Relaxed surfaces of Ge3SeS2 (C2/m)

Miller indices refer to the conventional cell with roughly a = 6.3 Å, b = 11.0 Å, c = 7.9 Å, beta = 105.5°. A slab's termination, or an adsorbate's site, needn't be the most stable one. Unless it was free, the lattice is the bulk crystal's, which may come from another functional.

A (001) slab (12 Ge, 8 S and 4 Se atoms), relaxed in r2SCAN+rVV10:
24
Lattice="6.3227 0 0 -3.1622 5.4751 0 0 0 26.3295" pbc="T T F"
Se 2.121 3.675 6.93
S 2.122 0.025 7.101
S -1.04 1.85 7.101
Ge 0.028 0.049 8.312
Ge 3.19 1.825 8.312
Ge -0.015 3.675 8.312
Ge 4.214 0.052 10.295
Ge 1.052 1.823 10.299
Ge -2.063 3.675 10.295
S 2.124 0.022 11.512
S -1.044 1.85 11.512
Se 2.124 3.679 11.673
Se 1.037 1.796 14.657
S 4.204 3.625 14.817
S 1.037 5.454 14.817
Ge 5.223 1.8 16.035
Ge 2.108 3.652 16.03
Ge -1.053 5.423 16.035
Ge 3.176 1.8 18.017
Ge -0.03 3.65 18.017
Ge 3.132 5.426 18.017
S 4.2 3.625 19.229
S 1.039 5.45 19.229
Se 1.039 1.801 19.399

A (131) slab (30 Ge, 20 S and 10 Se atoms), relaxed in r2SCAN+rVV10:
60
Lattice="9.5022 0 0 -4.1508 10.1331 0 0 0 27.2614" pbc="T T F"
Se -0.008 9.884 6.944
S 2.804 3.163 7.039
S 1.436 6.514 7.038
Ge 6.426 2.73 7.671
Ge 5.076 6.049 7.724
Ge 3.706 9.361 7.666
Ge 4.07 1.751 8.324
Ge 2.711 5.081 8.3
Ge 1.342 8.407 8.325
Se 7.944 1.305 9.118
S 6.429 4.643 9.132
S 5.05 8.004 9.125
S 2.32 0.972 9.818
Se 0.801 4.302 9.761
S -0.453 7.731 9.818
Ge 5.987 0.505 10.492
Ge 4.616 3.861 10.464
Ge 3.215 7.29 10.468
Ge 2.122 2.831 11.332
Ge 0.714 6.274 11.332
Ge -0.624 9.63 11.276
S 5.842 2.414 11.972
S 3.071 9.181 11.98
Se 4.578 5.843 12.058
Se -2.706 8.782 12.422
S 0.182 2.07 12.518
S -1.2 5.452 12.517
Ge 3.929 1.659 13.2
Ge 2.526 5.007 13.24
Ge 1.177 8.375 13.201
Ge 0.001 3.971 14.022
Ge 1.351 0.603 14.06
Ge -1.402 7.319 14.061
S 3.728 3.526 14.745
S 2.346 6.907 14.744
Se 5.233 0.196 14.839
Se 7.452 3.135 15.203
S 6.188 6.564 15.29
S 4.808 9.929 15.281
Ge 1.813 2.703 15.929
Ge 0.406 6.147 15.93
Ge -1 9.48 15.985
Ge -0.687 1.687 16.794
Ge -2.089 5.117 16.797
Ge -3.46 8.473 16.77
S 2.98 1.246 17.444
S 0.208 8.006 17.443
Se 1.727 4.676 17.501
S 6.979 0.974 18.137
S 5.601 4.335 18.129
Se 4.086 7.673 18.143
Ge 1.185 0.57 18.936
Ge -1.542 7.226 18.938
Ge -0.183 3.897 18.962
Ge 6.953 2.928 19.538
Ge 5.604 6.247 19.59
Ge 4.173 9.749 19.596
S 1.091 2.463 20.223
S -0.276 5.814 20.222
Se -1.615 9.226 20.317

A (13-2) slab (30 Ge, 20 S and 10 Se atoms), relaxed in r2SCAN+rVV10:
60
Lattice="9.5022 0 0 2.1604 10.735 0 0 0 27.2379" pbc="T T F"
Se 7.939 2.15 7.147
Ge 5.918 0.627 7.256
Ge 6.665 4.335 7.26
S 8.609 5.75 7.274
Ge 7.421 7.838 7.281
S 9.323 9.306 7.273
Ge 8.897 5.658 9.637
Ge 9.631 9.282 9.637
Ge 8.2 2.095 9.658
Se 4.236 2.896 9.732
Se 1.47 7.124 9.711
S 9.399 0.001 9.798
Ge 5.374 0.746 9.812
S 10.109 3.57 9.8
Ge 6.118 4.436 9.817
S 5.055 6.466 9.774
Ge 6.795 7.965 9.809
S 5.766 10.019 9.759
S 5.809 0.722 12.195
Ge 0.77 3.565 12.189
S 6.525 4.29 12.196
Ge 1.509 7.118 12.225
Ge 2.201 10.683 12.187
Se 7.135 7.902 12.302
Se 2.119 1.41 12.351
Ge 7.695 2.199 12.371
S 2.7 5.017 12.427
Ge 8.439 5.739 12.424
S 3.419 8.6 12.425
Ge 9.176 9.384 12.423
Ge 2.783 4.966 14.815
S 8.54 5.75 14.813
Ge 3.52 8.611 14.813
S 9.259 9.334 14.811
Ge 2.103 1.416 14.867
Se 7.679 2.205 14.887
Se 4.824 6.449 14.936
Ge 9.029 0.05 15.049
S 3.99 2.894 15.043
Ge 10.45 7.232 15.013
S 5.434 10.061 15.042
Ge 9.758 3.668 15.051
S 9.192 0.046 17.438
Ge 4.424 2.87 17.426
S 9.902 3.614 17.44
Ge 5.164 6.385 17.429
Ge 5.841 9.915 17.421
Se 5.562 0.719 17.506
S 6.193 4.332 17.479
Se 10.489 7.227 17.527
S 6.904 7.884 17.463
Ge 1.598 1.52 17.58
Ge 2.328 5.069 17.601
Ge 3.061 8.692 17.601
Ge 3.88 2.988 19.982
S 2.636 5.044 19.965
Ge 4.538 6.512 19.956
S 3.35 8.601 19.964
Ge 5.293 10.015 19.978
Se 1.859 1.466 20.091

A (130) slab (24 Ge, 16 S and 8 Se atoms), relaxed in r2SCAN+rVV10:
48
Lattice="7.9996 0 0 2.5649 10.6456 0 0 0 25.1359" pbc="T T F"
Ge 6.119 0.357 7.132
Ge 7.013 4.036 7.137
Ge 7.877 7.51 7.176
Se 3.398 2.962 7.508
S 4.309 6.51 7.593
S 5.16 10.024 7.591
Se 7.84 1.886 8.189
S 9.425 9.005 8.247
S 8.581 5.481 8.253
Ge 4.008 0.875 8.605
Ge 4.892 4.538 8.604
Ge 5.726 8.027 8.574
Ge 6.367 2.242 10.186
Ge 7.213 5.773 10.164
Ge 8.083 9.364 10.167
S 3.626 4.779 10.649
Se 4.333 8.369 10.646
S 2.769 1.236 10.651
S 6.982 0.223 11.379
S 7.83 3.767 11.372
Se 8.832 7.279 11.428
Ge 4.204 2.765 11.834
Ge 5.038 6.29 11.904
Ge 5.907 9.896 11.903
Ge 5.513 0.543 13.233
Ge 6.382 4.148 13.232
Ge 7.215 7.674 13.302
Se 2.587 3.159 13.708
S 3.589 6.672 13.764
S 4.437 10.216 13.757
Se 7.087 2.069 14.49
S 7.793 5.66 14.486
S 8.65 9.202 14.484
Ge 5.052 8.196 14.95
Ge 3.336 1.074 14.969
Ge 4.206 4.666 14.972
Ge 6.527 5.9 16.532
Ge 7.412 9.564 16.531
Ge 5.693 2.411 16.562
S 1.995 1.434 16.889
S 2.838 4.957 16.883
Se 3.579 8.553 16.947
S 6.259 0.415 17.545
S 7.111 3.929 17.543
Se 8.022 7.477 17.628
Ge 3.542 2.928 17.96
Ge 4.407 6.402 17.999
Ge 5.3 10.081 18.004

A (13-1) slab (24 Ge, 16 S and 8 Se atoms), relaxed in r2SCAN+rVV10:
48
Lattice="8.7523 0 0 -4.5052 9.9806 0 0 0 25.6375" pbc="T T F"
Ge 4.064 1.935 7.223
Ge 1.112 8.466 7.219
Ge 2.624 5.211 7.252
Se 6.324 0.878 7.667
S 4.731 4.18 7.778
S 3.233 7.476 7.774
Se -2.232 9.031 8.824
S 0.833 2.418 8.899
S -0.65 5.723 8.885
Ge 2.791 1.35 9.432
Ge 1.291 4.611 9.408
Ge -0.163 7.899 9.429
Ge 5.785 0.636 10.113
Ge 4.276 3.938 10.095
Ge 2.76 7.305 10.096
S 6.346 2.894 10.782
Se 4.988 6.283 10.772
S 3.347 9.55 10.784
S 2.461 1.13 11.809
S -0.543 7.796 11.811
Se 0.822 4.408 11.871
Ge 4.502 0.058 12.497
Ge 3.018 3.36 12.564
Ge 1.495 6.742 12.566
Ge 5.734 2.649 13.073
Ge 4.25 5.951 13.14
Ge 2.752 9.247 13.071
Se 7.93 1.601 13.767
S 6.291 4.879 13.829
S 4.79 8.193 13.827
S 2.406 3.114 14.855
S 0.9 6.439 14.854
Se -0.741 9.707 14.865
Ge 4.476 2.071 15.543
Ge 2.967 5.373 15.524
Ge 1.487 8.684 15.542
Ge 7.461 1.398 16.229
Ge 5.961 4.658 16.206
Ge 4.41 8.09 16.208
S -0.833 3.591 16.738
S 0.65 0.286 16.753
Se -2.273 6.958 16.813
S 4.021 1.828 17.86
S 1.014 8.513 17.864
Se 2.429 5.131 17.97
Ge 6.128 0.798 18.385
Ge 4.689 4.073 18.415
Ge 3.135 7.523 18.418

A (100) slab (24 Ge, 16 S and 8 Se atoms), relaxed in r2SCAN+rVV10:
48
Lattice="7.9996 0 0 0 10.9517 0 0 0 25.6212" pbc="T T F"
Ge 3.445 0 7.25
Ge 3.492 3.581 7.219
Ge 3.492 7.371 7.219
Se 1.865 5.476 7.648
S 1.952 1.812 7.763
S 1.952 9.139 7.763
S 6.213 1.812 8.906
Se 6.297 5.476 8.858
S 6.213 9.14 8.906
Ge 4.893 0 9.416
Ge 4.87 3.593 9.44
Ge 4.87 7.359 9.44
Ge 2.449 1.85 10.085
Ge 2.425 5.476 10.103
Ge 2.449 9.101 10.085
Se 0.836 0 10.746
S 0.978 3.648 10.763
S 0.978 7.304 10.763
S 5.242 3.653 11.821
S 5.242 7.299 11.821
Se 5.383 0 11.887
Ge 3.82 5.476 12.496
Ge 3.809 1.856 12.566
Ge 3.809 9.096 12.566
Ge 1.615 0 13.125
Ge 1.626 3.62 13.055
Ge 1.626 7.332 13.055
Se 0.052 5.476 13.734
S 0.192 1.823 13.801
S 0.192 9.129 13.801
S 4.456 1.828 14.859
Se 4.598 5.476 14.876
S 4.456 9.124 14.859
Ge 3.01 0 15.518
Ge 2.986 3.626 15.536
Ge 2.986 7.326 15.536
Ge 0.565 1.883 16.182
Ge 0.541 5.476 16.205
Ge 0.565 9.069 16.182
S 7.222 3.664 16.716
S 7.222 7.287 16.716
Se 7.137 0 16.763
S 3.482 3.663 17.858
S 3.482 7.288 17.858
Se 3.57 0 17.973
Ge 1.943 1.895 18.402
Ge 1.989 5.476 18.371
Ge 1.943 9.057 18.402

A (20-1) slab (24 Ge, 16 S and 8 Se atoms), relaxed in r2SCAN+rVV10:
48
Lattice="9.5022 0 0 -3.191 8.9504 0 0 0 25.1707" pbc="T T F"
Ge -1.643 5.544 7.133
Ge 0.537 8.637 7.133
Ge 5.758 2.64 7.179
S -0.064 2.261 7.628
Se 2.112 5.211 7.555
S 4.16 8.252 7.628
S 3.759 1.824 8.236
S 5.855 4.797 8.236
Se -1.638 7.856 8.167
Ge 7.555 1.373 8.601
Ge 0.123 4.314 8.631
Ge 2.289 7.386 8.631
Ge 4.86 1.007 10.166
Ge 6.995 4.034 10.166
Ge -0.427 7.001 10.192
Se 8.709 0.559 10.692
S 1.187 3.632 10.691
S 3.289 6.613 10.691
S 2.933 0.166 11.37
Se 4.921 3.23 11.403
S 7.14 6.132 11.37
Ge -0.695 2.761 11.93
Ge 1.38 5.727 11.865
Ge 3.477 8.678 11.93
Ge -1.169 5.254 13.241
Ge 0.97 8.287 13.241
Ge 6.258 2.288 13.306
S 0.498 1.883 13.801
Se 2.717 4.784 13.767
S 4.705 7.849 13.801
S 4.349 1.402 14.479
S 6.451 4.383 14.479
Se -1.071 7.455 14.479
Ge 8.065 1.014 14.979
Ge 0.643 3.981 15.004
Ge 2.778 7.008 15.004
Ge 5.349 0.629 16.539
Ge 7.515 3.701 16.539
Ge 0.084 6.641 16.569
S 1.783 3.218 16.935
S 3.879 6.191 16.935
Se 9.276 0.159 17.004
S -1.8 5.754 17.542
S 0.287 8.714 17.542
Se 5.526 2.803 17.616
Ge -0.221 2.47 18.038
Ge 1.88 5.375 17.992
Ge 3.91 8.329 18.038

A (10-1) slab (30 Ge, 20 S and 10 Se atoms), relaxed in r2SCAN+rVV10:
60
Lattice="8.7523 0 0 0 10.9517 0 0 0 27.2634" pbc="T T F"
Se 6.567 0 6.94
S 6.507 3.666 7.032
S 6.507 7.286 7.032
Ge 3.317 1.891 7.637
Ge 3.317 9.061 7.637
Ge 3.305 5.476 7.699
Ge 5.862 1.879 8.313
Ge 5.86 5.476 8.289
Ge 5.862 9.073 8.313
Se 2.439 0 9.077
S 2.578 3.655 9.096
S 2.578 7.296 9.096
S 7.766 1.824 9.822
Se 7.913 5.476 9.766
S 7.766 9.128 9.822
Ge 4.541 3.621 10.443
Ge 4.541 7.33 10.443
Ge 4.541 0 10.473
Ge 7.197 0 11.277
Ge 7.23 3.616 11.331
Ge 7.23 7.335 11.331
S 3.944 1.822 11.954
Se 3.812 5.476 12.021
S 3.944 9.129 11.954
Se 0.685 0 12.443
S 0.551 3.647 12.532
S 0.551 7.305 12.532
Ge 5.992 1.846 13.191
Ge 6.017 5.476 13.229
Ge 5.992 9.105 13.191
Ge 8.742 5.476 14.035
Ge 0.015 1.846 14.072
Ge 0.015 9.105 14.072
S 5.456 3.647 14.731
S 5.456 7.305 14.731
Se 5.322 0 14.821
Se 2.194 5.476 15.243
S 2.063 1.822 15.309
S 2.063 9.129 15.309
Ge 7.529 3.616 15.932
Ge 7.529 7.335 15.932
Ge 7.562 0 15.987
Ge 1.466 0 16.79
Ge 1.466 3.621 16.82
Ge 1.466 7.33 16.82
S 6.993 1.824 17.441
S 6.993 9.128 17.441
Se 6.847 5.476 17.498
Se 3.568 0 18.186
S 3.429 3.655 18.168
S 3.429 7.296 18.168
Ge 0.145 1.879 18.951
Ge 0.147 5.476 18.974
Ge 0.145 9.073 18.951
Ge 2.689 1.891 19.627
Ge 2.702 5.476 19.565
Ge 2.689 9.061 19.627
S 8.252 3.666 20.231
S 8.252 7.286 20.231
Se 8.192 0 20.324

A (112) slab (24 Ge, 16 S and 8 Se atoms), relaxed in r2SCAN+rVV10:
48
Lattice="6.3227 0 0 -1.08 14.959 0 0 0 28.0104" pbc="T T F"
S 1.155 14.837 6.984
Se 4.304 13.286 7.776
Ge 0.345 0.521 8.076
Ge 2.171 14.041 8.821
S 1.114 11.857 8.872
Ge 3.935 1.521 9.737
S 4.217 10.247 9.782
Ge 5.316 12.41 9.896
Se 1.051 8.622 10.557
Ge 1.027 0.18 10.655
S 2.038 2.183 10.814
Ge 2.129 10.906 10.821
S 4.203 7.118 11.646
Ge 3.114 13.419 11.591
Ge 5.227 9.309 11.745
Se 5.216 0.739 11.81
Ge -0.034 11.905 12.493
S 1.036 5.572 12.566
S 0.999 14.077 12.561
Ge 2.107 7.73 12.698
Se 4.206 3.91 13.379
Ge 3.188 10.337 13.47
Ge 5.27 6.214 13.613
S 4.204 12.514 13.559
Ge -0.027 8.745 14.397
S 1.039 2.445 14.451
Ge 2.055 4.622 14.54
Se 1.036 11.049 14.631
Ge 3.135 7.229 15.312
S 4.244 0.882 15.449
S 4.207 9.387 15.445
Ge 5.276 3.054 15.518
Se 0.027 14.22 16.201
Ge 0.015 5.65 16.266
Ge 2.129 1.54 16.42
S 1.04 7.841 16.364
Ge 3.113 4.053 17.189
S 3.204 12.776 17.196
Ge 4.215 14.779 17.355
Se 4.192 6.337 17.454
Ge -0.073 2.549 18.114
S 1.026 4.712 18.228
Ge 1.308 13.438 18.273
S 4.129 3.102 19.138
Ge 3.071 0.919 19.189
Ge 4.897 14.439 19.934
Se 0.939 1.673 20.234
S 4.088 0.122 21.026

A (011) slab (24 Ge, 16 S and 8 Se atoms), relaxed in r2SCAN+rVV10:
48
Lattice="6.3219 0 0 -2.1637 13.3885 0 0 0 29.058" pbc="T T F"
S 4.129 2.368 6.981
Se 0.98 0.88 7.886
Ge -0.302 3.088 8.021
Ge 3.112 1.709 8.872
S 2.006 12.922 9.081
Ge 2.428 4.212 9.602
Ge 6.288 0.159 10.065
S -1.098 11.381 10.108
Ge 5.338 2.944 10.621
S 4.324 4.954 10.625
Se 2.064 9.816 11.003
Ge 0.99 12.114 11.093
Ge 2.17 1.296 11.682
Se 1.153 3.591 11.727
Ge 4.213 10.59 12.137
S -1.082 8.399 12.198
S 4.287 2.015 12.604
Ge 3.148 13.234 12.682
S 2.077 6.929 13.236
Ge 1.007 9.09 13.208
S 1.074 0.535 13.707
Ge -0.064 11.745 13.776
Se 5.237 5.318 14.182
Ge 4.173 7.64 14.224
Ge 3.146 10.228 14.834
Se 2.082 12.55 14.876
Ge 1.061 6.122 15.282
S 2.087 3.945 15.351
Ge -0.009 8.778 15.85
S -1.08 10.939 15.822
Ge 4.171 4.634 16.376
S 5.196 2.464 16.454
Ge 3.106 7.277 16.921
S 2.079 9.468 16.86
Se 2.008 0.888 17.331
Ge 0.991 3.183 17.376
Ge 0.008 5.753 17.965
Se -1.067 8.052 18.055
Ge 4.145 1.535 18.437
S 2.995 12.914 18.433
S 2.095 6.487 18.95
Ge 3.195 4.321 18.993
Ge 0.733 0.267 19.456
S 5.313 4.946 19.977
Ge 0.049 2.77 20.186
Ge 3.463 1.392 21.037
Se 2.181 3.599 21.172
S 5.354 2.111 22.077

A (110) slab (18 Ge, 12 S and 6 Se atoms), relaxed in r2SCAN+rVV10:
36
Lattice="6.3227 0 0 -1.0817 7.9262 0 0 0 29.1217" pbc="T T F"
S 1.135 2.884 7.043
Ge 5.578 4.129 7.359
Ge 2.841 5.991 7.835
S 0.956 7.228 8.134
Se 4.296 2.364 8.684
Ge 2.154 3.615 8.905
Ge -0.057 5.694 9.426
Se 4.131 6.902 9.849
S 1.104 2.1 10.497
Ge 5.31 3.221 10.819
Ge 3.106 5.139 11.303
S 0.989 6.29 11.534
S 4.203 1.612 12.269
Ge 2.12 2.822 12.538
Ge -0.036 4.702 13.006
S 4.197 5.896 13.332
Se 1.048 1.025 13.989
Ge 5.212 2.338 14.317
Ge 3.19 4.293 14.805
Se 1.031 5.606 15.133
S 4.204 0.735 15.789
Ge 2.115 1.929 16.116
Ge -0.041 3.809 16.584
S 4.198 5.019 16.853
S 1.09 0.341 17.588
Ge 5.295 1.493 17.819
Ge 3.091 3.411 18.303
S 0.975 4.532 18.625
Se 3.189 7.656 19.273
Ge 2.136 0.938 19.696
Ge -0.075 3.017 20.216
Se 4.105 4.268 20.437
S 0.041 7.33 20.987
Ge 5.56 0.641 21.287
Ge 2.824 2.503 21.762
S 0.943 3.747 22.078

A (11-1) slab (18 Ge, 12 S and 6 Se atoms), relaxed in r2SCAN+rVV10:
36
Lattice="6.3227 0 0 2.0788 8.5018 0 0 0 28.9936" pbc="T T F"
S 4.102 5.605 7.041
Ge 5.986 4.444 7.58
Ge 2.398 2.677 8.382
Se 7.274 6.421 8.557
S 4.282 1.519 8.929
Ge 3.081 5.209 9.003
Ge 5.299 3.271 9.901
S 4.132 6.998 10.271
Se 1.115 2.158 10.526
Ge 6.255 5.968 10.806
Ge 2.134 4.166 11.64
S 7.354 7.82 11.926
S 4.255 3.084 12.086
Ge 3.116 6.684 12.416
Ge 5.275 4.923 13.23
Se 2.116 0.216 13.513
S 1.04 3.808 13.775
Ge 6.349 7.482 14.075
Ge 2.05 5.658 14.919
S 5.281 0.831 15.219
Se 4.205 4.423 15.481
Ge 3.124 8.217 15.763
Ge 5.284 6.456 16.577
S 2.066 1.555 16.907
S 7.368 5.32 17.068
Ge 4.187 0.472 17.354
Ge 2.144 7.172 18.187
Se 5.206 2.481 18.467
S 4.268 6.142 18.722
Ge 1.022 1.368 19.093
Ge 5.319 7.931 19.991
S 2.039 3.119 20.065
Se 7.448 6.72 20.436
Ge 3.923 1.961 20.612
Ge 0.335 0.194 21.414
S 4.298 7.536 21.952
